Relaxed structures from a DFT study of gaseous LaCl2(SMe); name: dichloro(methanethiolato)lanthanum

They can include metastable forms and fragments. An ion may have rearranged or come apart. Learned potentials proposed many of the starting structures.

The neutral form of LaCl2(SMe) (1 C, 2 Cl, 3 H, 1 La and 1 S atoms, singlet), relaxed in ωB97X-D3(BJ):
8
pbc="F F F"
La -1.532 -0.663 0.123
Cl -3.423 -2.406 -0.259
Cl -2.107 1.778 0.881
C 1.444 0.375 -0.112
S 0.926 -1.299 -0.619
H 0.632 0.999 0.296
H 1.849 0.911 -0.969
H 2.21 0.306 0.659

The cation of LaCl2(SMe) (1 C, 2 Cl, 3 H, 1 La and 1 S atoms, charge +1, doublet), relaxed in ωB97X-D3(BJ):
8
pbc="F F F"
La -1.892 -1.154 1.001
Cl -1.868 -1.524 -1.493
Cl -1.989 1.316 1.502
C 1.175 0.379 -0.299
S 1.009 -0.926 0.91
H 0.63 1.257 0.059
H 0.706 0.047 -1.231
H 2.228 0.604 -0.449

The anion of LaCl2(SMe) (1 C, 2 Cl, 3 H, 1 La and 1 S atoms, charge -1, doublet), relaxed in ωB97X-D3(BJ):
8
pbc="F F F"
La -1.406 -0.783 0.484
Cl -3.307 -2.62 0.068
Cl -2.184 1.778 0.61
C 1.417 0.426 -0.175
S 0.82 -1.055 -1.053
H 0.793 0.728 0.682
H 1.454 1.283 -0.848
H 2.413 0.243 0.231

The neutral form of LaCl(SMe) (1 C, 1 Cl, 3 H, 1 La and 1 S atoms, doublet), relaxed in ωB97X-D3(BJ):
7
pbc="F F F"
La -1.227 -0.572 -2.188
Cl 1.221 -0.404 -2.966
C 0.133 0.22 1.079
S -1.517 -0.112 0.375
H 0.145 1.23 1.488
H 0.922 0.132 0.332
H 0.323 -0.493 1.88

The cation of LaCl(SMe) (1 C, 1 Cl, 3 H, 1 La and 1 S atoms, charge +1, singlet), relaxed in ωB97X-D3(BJ):
7
pbc="F F F"
La -1.301 -0.673 -2.247
Cl 1.096 -0.477 -2.922
C 0.177 0.264 1.101
S -1.367 -0.148 0.223
H 0.054 1.252 1.539
H 1.024 0.256 0.419
H 0.318 -0.474 1.888

The anion of LaCl(SMe) (1 C, 1 Cl, 3 H, 1 La and 1 S atoms, charge -1, singlet), relaxed in ωB97X-D3(BJ):
7
pbc="F F F"
La -1.18 -0.607 -2.154
Cl 1.292 -0.372 -3.056
C 0.104 0.219 1.083
S -1.586 -0.1 0.473
H 0.163 1.23 1.489
H 0.856 0.126 0.294
H 0.35 -0.495 1.871
